Relaxed point defects in SrHgCd2 (Cmcm)

Each is one defect in a periodic cell, named by the atoms that it adds and removes. Nearby atoms may have rearranged, and its site needn't be the most stable one. Unless it was free, the lattice is the bulk crystal's, which may come from another functional.

One interstitial N atom (Cd32Hg16NSr16), relaxed in r2SCAN with the lattice free:
65
Lattice="-9.5554 -0.1098 -7.9901 0.0009 -11.0567 7.8312 -19.1129 22.1117 -15.6626" pbc="T T T"
Cd -26.266 19.95 -20.301
Cd -23.966 17.963 -19.305
Sr -26.265 15.59 -17.767
Cd -26.265 12.295 -16.347
Cd -21.607 12.377 -16.204
Cd -23.798 15.06 -15.357
Cd -19.205 15.126 -15.231
Hg -19.113 8.544 -13.823
Sr -19.146 11.835 -13.823
Hg -21.603 14.027 -13.721
Hg -16.71 14.077 -13.748
Sr -24.283 11.662 -13.568
Cd -21.577 9.588 -12.406
Cd -16.709 9.592 -12.349
Cd -19.099 15.153 -12.272
Cd -19.098 6.847 -11.419
Cd -14.32 6.848 -11.419
Cd -21.577 12.412 -11.285
Cd -16.709 12.409 -11.341
Sr -21.527 4.653 -9.992
Hg -21.603 7.973 -9.97
Hg -16.709 7.924 -9.942
Sr -19.146 10.166 -9.867
Sr -14.273 10.166 -9.867
Hg -19.114 13.457 -9.867
Hg -14.306 13.457 -9.867
Sr -16.709 4.718 -9.777
Cd -19.204 6.874 -8.46
Cd -14.214 6.874 -8.46
Cd -11.811 1.321 -8.373
Cd -16.709 1.443 -8.368
Cd -9.621 4.005 -7.526
Cd -16.709 9.501 -7.491
Cd -11.812 9.624 -7.486
Cd -14.214 4.07 -7.399
Sr -16.709 6.226 -6.082
Hg -14.248 8.558 -6.098
Hg -14.304 -2.513 -5.992
Sr -14.272 0.779 -5.992
Hg -11.815 2.972 -5.889
Sr -11.89 6.291 -5.867
Sr -9.134 0.606 -5.736
Cd -11.841 -1.468 -4.574
Cd -9.453 4.038 -4.386
Cd -14.32 4.097 -4.44
N -7.153 -0.055 -4.014
Cd -9.452 -4.149 -3.642
Cd -11.841 1.356 -3.454
Cd -7.153 2.051 -3.39
Sr -9.134 -0.717 -2.292
Sr -5.171 -0.717 -2.291
Sr -11.889 -6.403 -2.161
Hg -11.815 -3.083 -2.139
Hg -7.153 -3.302 -1.766
Hg -9.614 2.496 -1.772
Hg -4.692 2.497 -1.771
Cd -9.62 -4.116 -0.502
Cd -4.685 -4.116 -0.502
Cd -2.495 -1.432 0.345
Cd -7.153 -1.351 0.487
Hg -7.152 -7.866 1.569
Hg -0.058 -2.498 1.734
Sr -7.153 -4.646 1.908
Sr -2.416 -4.765 1.964
Cd -4.853 -7.019 3.446
